Relaxed structures: Pnma BaBr2(101) on Fd-3m Si(110)

2 cells of BaBr2(101) on 6 of Si(110), with [010] along [1-1-1]; the film is strained by +3.1% and −4.8% in the plane and +1.3% along its normal. The learned potential PET-MAD placed the film on the substrate, for up to three pairs of terminations. DFT then relaxed up to 6 Å on each side of the interface, with the rest of the substrate held and the rest of the film rigid, and the same atoms of each slab alone.

The interface (24 Ba, 48 Br, 12 H and 144 Si atoms), relaxed in r2SCAN+rVV10:
228
Lattice="7.6806 5.431 0 -7.6806 10.862 0 0 0 57.6" pbc="T T F"
H 0.008 2.223 6.94
H -1.909 4.58 6.94
H 1.932 4.58 6.94
H 5.772 4.58 6.94
H -3.832 7.654 6.94
H 0.008 7.654 6.94
H 3.848 7.654 6.94
H -5.749 10.012 6.94
H -1.909 10.011 6.94
H 1.932 10.011 6.94
H -3.832 13.085 6.94
H 0.008 13.085 6.94
Si 0.008 1.355 8.157
Si -1.913 5.451 8.156
Si 1.927 5.451 8.156
Si 5.768 5.451 8.156
Si -3.832 6.786 8.157
Si 0.008 6.786 8.157
Si 3.849 6.786 8.157
Si -5.753 10.882 8.156
Si -1.913 10.882 8.156
Si 1.928 10.882 8.156
Si -3.832 12.217 8.157
Si 0.008 12.217 8.157
Si 0.006 2.723 10.056
Si 3.846 2.723 10.056
Si -1.913 4.077 10.055
Si 1.927 4.077 10.055
Si 5.767 4.077 10.055
Si -3.834 8.154 10.056
Si 0.006 8.154 10.056
Si 3.846 8.154 10.056
Si -5.754 9.508 10.055
Si -1.914 9.508 10.055
Si 1.927 9.508 10.055
Si 0.006 13.585 10.056
Si 0.004 1.359 11.969
Si -1.918 5.435 11.97
Si 1.922 5.435 11.97
Si 5.763 5.435 11.97
Si -3.836 6.79 11.969
Si 0.004 6.79 11.969
Si 3.844 6.79 11.969
Si -5.758 10.866 11.97
Si -1.918 10.866 11.97
Si 1.922 10.866 11.97
Si -3.836 12.221 11.969
Si 0.004 12.221 11.969
Si 0 2.716 13.883
Si 3.84 2.716 13.883
Si -1.92 4.073 13.883
Si 1.92 4.073 13.883
Si 5.76 4.073 13.883
Si -3.84 8.147 13.883
Si 0 8.146 13.883
Si 3.84 8.146 13.883
Si -5.76 9.504 13.883
Si -1.92 9.504 13.883
Si 1.92 9.504 13.883
Si 0 13.578 13.883
Si 0 1.358 15.804
Si -1.92 5.431 15.804
Si 1.92 5.431 15.804
Si 5.76 5.431 15.804
Si -3.84 6.789 15.804
Si 0 6.789 15.804
Si 3.84 6.789 15.804
Si -5.76 10.862 15.804
Si -1.92 10.862 15.804
Si 1.92 10.862 15.804
Si -3.84 12.22 15.804
Si 0 12.22 15.804
Si 0 2.716 17.724
Si 3.84 2.715 17.724
Si -1.92 4.073 17.724
Si 1.92 4.073 17.724
Si 5.76 4.073 17.724
Si -3.84 8.147 17.724
Si 0 8.146 17.724
Si 3.84 8.146 17.724
Si -5.76 9.504 17.724
Si -1.92 9.504 17.724
Si 1.92 9.504 17.724
Si 0 13.578 17.724
Si 0 1.358 19.644
Si -1.92 5.431 19.644
Si 1.92 5.431 19.644
Si 5.76 5.431 19.644
Si -3.84 6.789 19.644
Si 0 6.789 19.644
Si 3.84 6.789 19.644
Si -5.76 10.862 19.644
Si -1.92 10.862 19.644
Si 1.92 10.862 19.644
Si -3.84 12.22 19.644
Si 0 12.22 19.644
Si 0 2.716 21.564
Si 3.84 2.715 21.564
Si -1.92 4.073 21.564
Si 1.92 4.073 21.564
Si 5.76 4.073 21.564
Si -3.84 8.147 21.564
Si 0 8.146 21.564
Si 3.84 8.146 21.564
Si -5.76 9.504 21.564
Si -1.92 9.504 21.564
Si 1.92 9.504 21.564
Si 0 13.578 21.564
Si 0 1.358 23.484
Si -1.92 5.431 23.484
Si 1.92 5.431 23.484
Si 5.76 5.431 23.484
Si -3.84 6.789 23.484
Si 0 6.789 23.484
Si 3.84 6.789 23.484
Si -5.76 10.862 23.484
Si -1.92 10.862 23.484
Si 1.92 10.862 23.484
Si -3.84 12.22 23.484
Si 0 12.22 23.484
Si -0.006 2.718 25.403
Si -1.932 4.064 25.414
Si 1.924 4.078 25.418
Si -3.833 8.14 25.406
Si 0.018 8.126 25.424
Si 3.842 8.116 25.446
Si -5.758 9.5 25.402
Si -1.902 9.491 25.397
Si 1.925 9.496 25.405
Si -3.849 13.559 25.427
Si 0.002 13.579 25.404
Si -1.924 14.915 25.396
Si -0.021 1.347 27.322
Si -1.91 5.396 27.343
Si -3.812 6.774 27.31
Si -5.756 10.891 27.339
Si -1.897 10.934 27.28
Si 1.921 10.903 27.288
Si 1.904 5.417 27.373
Si 5.783 5.367 27.372
Si 3.869 6.715 27.408
Si -0.02 6.793 27.369
Si -3.825 12.24 27.383
Si 0.02 12.285 27.36
Si -1.908 9.15 28.727
Si -5.806 9.096 28.805
Si -1.887 14.409 28.844
Si 3.936 8.513 28.889
Si 1.845 9.357 29.008
Si -0.147 2.862 29.122
Si 2.044 3.807 29.11
Si -3.828 7.997 29.334
Si -0.035 7.989 29.407
Si -1.902 4.398 29.49
Si -3.793 13.253 29.532
Si 0.043 13.282 29.546
Br -0.434 1.382 30.974
Br 2.037 5.148 31.103
Ba -2.178 7.154 32.095
Ba 1.266 10.321 32.138
Br -1.863 10.381 32.198
Br -5.31 7.782 32.572
Br 4.593 9.572 33.241
Br -1.583 14.477 33.177
Br -5.34 11.737 33.288
Ba 0.447 3.424 33.543
Ba 4.234 6.239 33.538
Br 0.831 7.272 33.519
Ba -2.643 11.92 35.015
Ba -6.557 9.296 35.069
Br -2.836 8.204 35.276
Br 0.829 10.999 35.297
Br 2.955 4.018 35.597
Br 6.779 6.686 35.599
Br -0.68 5.014 36.099
Br 3.218 7.764 36.186
Ba -3.794 5.409 36.818
Ba 0.062 8.098 36.817
Br -5.138 11.362 37.075
Br -1.298 14.078 37.075
Br -5.515 7.84 37.983
Br -1.675 10.556 37.983
Ba 0.815 2.944 38.326
Ba 4.656 5.659 38.326
Br -2.326 3.325 38.901
Br 1.514 6.041 38.901
Br -2.14 7.142 39.467
Br 1.7 9.857 39.467
Br -0.031 0.081 39.84
Br 3.81 2.796 39.84
Ba -4.151 9.98 39.922
Ba -0.31 12.695 39.922
Br 0.192 3.83 41.641
Ba -3.37 4.794 41.558
Br 4.032 6.545 41.641
Ba 0.47 7.509 41.558
Br -5.382 7.635 42.021
Br -1.541 10.35 42.021
Br -5.192 11.447 42.576
Br -1.352 14.162 42.576
Ba -0.656 0.964 43.154
Ba 3.185 3.68 43.154
Br -2.003 6.929 43.498
Br 1.837 9.644 43.498
Br -2.38 3.407 44.406
Br 1.46 6.122 44.406
Ba -3.713 9.362 44.622
Ba 0.127 12.078 44.622
Br -6.848 9.724 45.23
Br -3.008 12.44 45.23
Br 1.057 2.619 45.895
Br 4.897 5.334 45.895
Br -4.542 6.465 46.262
Br -0.702 9.181 46.262
Ba -0.991 5.509 46.532
Ba 2.849 8.225 46.532
Br -4.383 10.32 47.805
Br -0.543 13.035 47.805
Ba -0.186 0.301 47.895
Ba 3.654 3.017 47.895
Br -2.079 2.973 48.309
Br 1.762 5.689 48.309
Ba -5.289 7.521 49.246
Ba -1.449 10.236 49.246
Br -2.12 7.113 49.392
Br 1.72 9.829 49.392
Br -6.931 9.882 50.598
Br -3.091 12.597 50.598

The strained slab of Pnma BaBr2(101) alone (24 Ba and 48 Br atoms), relaxed in r2SCAN+rVV10:
72
Lattice="7.6806 5.431 0 -7.6806 10.862 0 0 0 33.6" pbc="T T F"
Br -0.542 4.882 6.954
Br 3.3 7.595 6.955
Br -5.366 7.612 8.171
Br -1.526 10.329 8.181
Ba -2.205 7.216 8.294
Ba 1.637 9.931 8.293
Br -5.444 11.78 9.26
Br -1.6 14.497 9.26
Ba 0.35 3.59 9.655
Br -3.104 4.416 9.741
Ba 4.191 6.305 9.656
Br 0.734 7.134 9.743
Ba -6.516 9.224 11.02
Ba -2.679 11.943 11.018
Br -2.967 8.29 11.291
Br 0.878 11.007 11.291
Br -0.893 1.275 11.667
Br 2.946 3.99 11.665
Br -0.663 5.035 12.319
Br 3.177 7.75 12.32
Ba -3.792 5.387 12.92
Ba 0.048 8.104 12.919
Br -5.13 11.333 13.139
Br -1.29 14.048 13.139
Br -5.507 7.811 14.047
Br -1.667 10.526 14.047
Ba 0.824 2.914 14.391
Ba 4.664 5.63 14.391
Br -2.318 3.296 14.965
Br 1.522 6.011 14.965
Br -2.132 7.112 15.532
Br 1.709 9.828 15.532
Br -0.022 0.051 15.905
Br 3.818 2.766 15.905
Ba -4.142 9.95 15.987
Ba -0.302 12.666 15.987
Ba -3.362 4.764 17.622
Ba 0.479 7.48 17.622
Br 0.2 3.8 17.706
Br 4.04 6.516 17.706
Br -5.373 7.605 18.085
Br -1.533 10.321 18.085
Br -5.184 11.417 18.64
Br -1.344 14.133 18.64
Ba -0.647 0.935 19.219
Ba 3.193 3.65 19.219
Br -1.995 6.899 19.562
Br 1.845 9.615 19.562
Br -2.372 3.377 20.47
Br 1.468 6.093 20.47
Ba -3.705 9.332 20.687
Ba 0.135 12.048 20.687
Br -6.84 9.695 21.295
Br -3 12.41 21.295
Br 1.065 2.589 21.959
Br 4.905 5.304 21.959
Br -4.534 6.436 22.327
Br -0.693 9.151 22.327
Ba -0.983 5.48 22.596
Ba 2.858 8.195 22.596
Br -4.375 10.29 23.87
Br -0.535 13.005 23.87
Ba -0.178 0.271 23.96
Ba 3.662 2.987 23.96
Br -2.07 2.944 24.373
Br 1.77 5.659 24.373
Ba -5.281 7.491 25.311
Ba -1.441 10.207 25.311
Br -2.112 7.084 25.457
Br 1.728 9.799 25.457
Br -6.923 9.852 26.663
Br -3.083 12.567 26.663

The interface (24 Ba, 48 Br, 12 H and 144 Si atoms), relaxed in r2SCAN+rVV10:
228
Lattice="7.6806 5.431 0 -7.6806 10.862 0 0 0 60.48" pbc="T T F"
H 0.008 2.223 7.619
H -1.909 4.58 7.619
H 1.932 4.58 7.619
H 5.772 4.58 7.619
H -3.832 7.654 7.619
H 0.008 7.654 7.619
H 3.848 7.654 7.619
H -5.749 10.012 7.619
H -1.909 10.011 7.619
H 1.932 10.011 7.619
H -3.832 13.085 7.619
H 0.008 13.085 7.619
Si 0.008 1.355 8.835
Si -1.913 5.451 8.834
Si 1.927 5.451 8.834
Si 5.768 5.451 8.834
Si -3.832 6.786 8.835
Si 0.008 6.786 8.835
Si 3.849 6.786 8.835
Si -5.753 10.882 8.834
Si -1.913 10.882 8.834
Si 1.928 10.882 8.834
Si -3.832 12.217 8.835
Si 0.008 12.217 8.835
Si 0.006 2.723 10.735
Si 3.846 2.723 10.735
Si -1.913 4.077 10.733
Si 1.927 4.077 10.733
Si 5.767 4.077 10.733
Si -3.834 8.154 10.735
Si 0.006 8.154 10.735
Si 3.846 8.154 10.735
Si -5.754 9.508 10.733
Si -1.914 9.508 10.733
Si 1.927 9.508 10.733
Si 0.006 13.585 10.735
Si 0.004 1.359 12.647
Si -1.918 5.435 12.649
Si 1.922 5.435 12.649
Si 5.763 5.435 12.649
Si -3.836 6.79 12.647
Si 0.004 6.79 12.647
Si 3.844 6.79 12.647
Si -5.758 10.866 12.649
Si -1.918 10.866 12.649
Si 1.922 10.866 12.649
Si -3.836 12.221 12.647
Si 0.004 12.221 12.647
Si 0 2.716 14.562
Si 3.84 2.716 14.562
Si -1.92 4.073 14.562
Si 1.92 4.073 14.562
Si 5.76 4.073 14.562
Si -3.84 8.147 14.562
Si 0 8.146 14.562
Si 3.84 8.146 14.562
Si -5.76 9.504 14.562
Si -1.92 9.504 14.562
Si 1.92 9.504 14.562
Si 0 13.578 14.562
Si 0 1.358 16.482
Si -1.92 5.431 16.482
Si 1.92 5.431 16.482
Si 5.76 5.431 16.482
Si -3.84 6.789 16.482
Si 0 6.789 16.482
Si 3.84 6.789 16.482
Si -5.76 10.862 16.482
Si -1.92 10.862 16.482
Si 1.92 10.862 16.482
Si -3.84 12.22 16.482
Si 0 12.22 16.482
Si 0 2.716 18.402
Si 3.84 2.715 18.402
Si -1.92 4.073 18.402
Si 1.92 4.073 18.402
Si 5.76 4.073 18.402
Si -3.84 8.147 18.402
Si 0 8.146 18.402
Si 3.84 8.146 18.402
Si -5.76 9.504 18.402
Si -1.92 9.504 18.402
Si 1.92 9.504 18.402
Si 0 13.578 18.402
Si 0 1.358 20.322
Si -1.92 5.431 20.322
Si 1.92 5.431 20.322
Si 5.76 5.431 20.322
Si -3.84 6.789 20.322
Si 0 6.789 20.322
Si 3.84 6.789 20.322
Si -5.76 10.862 20.322
Si -1.92 10.862 20.322
Si 1.92 10.862 20.322
Si -3.84 12.22 20.322
Si 0 12.22 20.322
Si 0 2.716 22.242
Si 3.84 2.715 22.242
Si -1.92 4.073 22.242
Si 1.92 4.073 22.242
Si 5.76 4.073 22.242
Si -3.84 8.147 22.242
Si 0 8.146 22.242
Si 3.84 8.146 22.242
Si -5.76 9.504 22.242
Si -1.92 9.504 22.242
Si 1.92 9.504 22.242
Si 0 13.578 22.242
Si 0 1.358 24.163
Si -1.92 5.431 24.163
Si 1.92 5.431 24.163
Si 5.76 5.431 24.163
Si -3.84 6.789 24.163
Si 0 6.789 24.163
Si 3.84 6.789 24.163
Si -5.76 10.862 24.163
Si -1.92 10.862 24.163
Si 1.92 10.862 24.163
Si -3.84 12.22 24.163
Si 0 12.22 24.163
Si -1.926 9.482 26.05
Si 0.003 2.742 26.071
Si 3.841 2.739 26.082
Si -1.922 4.098 26.122
Si 1.925 4.099 26.108
Si 5.773 4.094 26.116
Si -3.849 8.119 26.106
Si 3.853 8.144 26.084
Si 0.014 8.151 26.076
Si -5.766 9.488 26.076
Si 1.933 9.505 26.097
Si -0.004 13.564 26.108
Si -1.913 10.907 27.904
Si 0.029 1.396 28.009
Si 0.001 6.736 27.982
Si 3.826 6.802 28.035
Si 1.908 10.822 28.047
Si -5.779 10.854 27.987
Si -3.875 12.19 27.979
Si -1.942 5.388 28.111
Si 1.938 5.381 28.089
Si 5.783 5.501 28.053
Si -3.853 6.778 28.054
Si 0.009 12.248 28.072
Si 3.736 3.066 29.51
Si 0.053 3.191 29.478
Si 0.123 8.473 29.497
Si 3.92 8.569 29.55
Si -2.037 9.347 29.64
Si -1.808 14.687 29.659
Si -5.753 9.369 29.785
Si -3.886 7.95 30.087
Si 1.923 4.338 30.232
Si 1.97 9.698 30.179
Si 0.079 13.397 30.154
Si -1.854 4.287 30.258
Br -2.18 10.973 31.398
Br -5.834 10.738 31.72
Ba 0.648 11.293 32.893
Br -0.012 7.922 33.208
Ba -3.416 8.668 33.263
Br 3.843 10.677 33.451
Br 6.153 7.265 33.899
Br 2.451 4.605 34.014
Ba -0.751 4.935 34.459
Ba 3.021 7.734 34.782
Br -2.263 11.298 34.934
Br 1.453 13.865 34.871
Br 1.211 10.243 35.993
Br -2.505 7.477 36.083
Ba 7.542 5.442 36.326
Ba 3.694 2.735 36.409
Br 0.56 3.046 36.83
Br 4.475 5.751 36.907
Br 0.853 6.811 37.425
Br 4.61 9.515 37.439
Br -4.824 10.665 37.767
Br -0.962 13.433 37.82
Ba -1.288 9.792 37.861
Ba 2.561 12.449 37.851
Ba -0.481 4.562 39.52
Ba 3.36 7.277 39.52
Br 3.081 3.598 39.603
Br 6.921 6.314 39.603
Br -2.492 7.403 39.982
Br 1.348 10.118 39.982
Br -2.303 11.215 40.538
Br 1.537 13.93 40.538
Ba -5.447 11.594 41.116
Ba -1.607 14.31 41.116
Br 0.886 6.697 41.459
Br 4.726 9.412 41.459
Br 0.509 3.175 42.368
Br 4.349 5.891 42.368
Ba -0.841 9.141 42.711
Ba 2.999 11.856 42.711
Br -3.983 9.522 43.286
Br -0.142 12.238 43.286
Br -3.796 13.339 43.852
Br 0.044 16.054 43.852
Br -1.687 6.277 44.225
Br 2.153 8.993 44.225
Ba 1.874 5.314 44.307
Ba 5.714 8.03 44.307
Ba -5.027 10.99 45.943
Ba -1.186 13.706 45.943
Br -1.468 10.04 45.981
Br 2.372 12.756 45.981
Br 0.593 3.048 46.384
Br 4.434 5.764 46.384
Br 0.789 6.848 46.921
Br 4.63 9.564 46.921
Ba -2.327 7.183 47.433
Ba 1.514 9.898 47.433
Br -3.702 13.194 47.838
Br 0.139 15.909 47.838
Br -3.966 9.503 48.915
Br -0.126 12.219 48.915
Ba 2.199 4.859 49.073
Ba 6.039 7.575 49.073
Br -0.993 5.301 49.825
Br 2.847 8.016 49.825
Br 1.29 2.067 50.593
Br 5.13 4.782 50.593
Ba -2.928 12.1 50.921
Ba 0.912 14.816 50.921
Br -4.416 10.136 52.803
Br -0.575 12.851 52.803

The strained slab of Pnma BaBr2(101) alone (24 Ba and 48 Br atoms), relaxed in r2SCAN+rVV10:
72
Lattice="7.6806 5.431 0 -7.6806 10.862 0 0 0 35.84" pbc="T T F"
Br -1.844 10.569 7.052
Br 1.992 13.294 7.055
Ba -3.324 8.591 8.912
Ba 0.513 11.311 8.912
Br 0.116 7.819 9.268
Br 3.957 10.537 9.267
Br 2.395 4.598 10.039
Br 6.235 7.313 10.04
Ba -0.778 5.013 10.788
Ba 3.062 7.728 10.786
Br -2.314 11.25 10.878
Br 1.526 13.966 10.88
Br -2.578 7.552 11.981
Br 1.263 10.267 11.979
Ba 3.732 2.704 12.393
Ba 7.572 5.419 12.396
Br 0.633 3.014 12.937
Br 4.472 5.73 12.936
Br 0.815 6.826 13.455
Br 4.656 9.541 13.455
Ba -1.274 9.782 13.837
Br -4.787 10.678 13.835
Ba 2.565 12.498 13.836
Br -0.947 13.392 13.835
Ba -0.455 4.548 15.55
Ba 3.386 7.264 15.55
Br 3.107 3.585 15.633
Br 6.947 6.3 15.633
Br -2.466 7.39 16.012
Br 1.374 10.105 16.012
Br -2.277 11.202 16.567
Br 1.564 13.917 16.567
Ba -5.421 11.581 17.146
Ba -1.581 14.296 17.146
Br 0.912 6.684 17.489
Br 4.752 9.399 17.489
Br 0.535 3.162 18.398
Br 4.375 5.877 18.398
Ba -0.815 9.127 18.741
Ba 3.025 11.843 18.741
Br -3.957 9.509 19.316
Br -0.116 12.224 19.316
Br -3.77 13.325 19.882
Br 0.07 16.041 19.882
Ba 1.9 5.301 20.337
Br -1.661 6.264 20.255
Ba 5.74 8.017 20.337
Br 2.18 8.979 20.255
Br -1.442 10.027 22.011
Ba -5 10.977 21.973
Br 2.398 12.742 22.011
Ba -1.16 13.693 21.973
Br 0.619 3.035 22.414
Br 4.46 5.75 22.414
Br 0.815 6.835 22.951
Br 4.656 9.551 22.951
Ba -2.301 7.169 23.463
Ba 1.54 9.885 23.463
Br -3.676 13.18 23.868
Br 0.165 15.896 23.868
Br -3.94 9.49 24.945
Br -0.1 12.205 24.945
Ba 2.225 4.846 25.103
Ba 6.065 7.562 25.103
Br -0.967 5.288 25.855
Br 2.873 8.003 25.855
Br 1.316 2.054 26.623
Br 5.156 4.769 26.623
Ba -2.902 12.087 26.951
Ba 0.938 14.803 26.951
Br -4.39 10.123 28.833
Br -0.549 12.838 28.833
